Relaxed structures: Pd2Al with Cu on 2 of 16 Pd sites and Sb on 2 of 8 Al sites

The cell and atoms relaxed within their starting symmetry. The learned potential PET-MAD chose the sites of any additives.

The crystal (Al3CuPd7Sb), relaxed in r2SCAN:
{"group": "Pm", "cell": {"a": 5.461, "b": 4.084, "c": 7.979, "beta": 91.18}, "sites": [["Al", "1a", 0.3184, 0, 0.5996], ["Al", "1b", 0.1932, 0.5, 0.1207], ["Al", "1b", 0.6999, 0.5, 0.3963], ["Cu", "1b", 0.0752, 0.5, 0.765], ["Pd", "1a", 0.2997, 0, 0.9352], ["Pd", "1a", 0.4527, 0, 0.2921], ["Pd", "1a", 0.8476, 0, 0.5605], ["Pd", "1a", 0.953, 0, 0.2161], ["Pd", "1b", 0.1701, 0.5, 0.4376], ["Pd", "1b", 0.5518, 0.5, 0.7064], ["Pd", "1b", 0.6419, 0.5, 0.0789], ["Sb", "1a", 0.7965, 0, 0.8918]]}
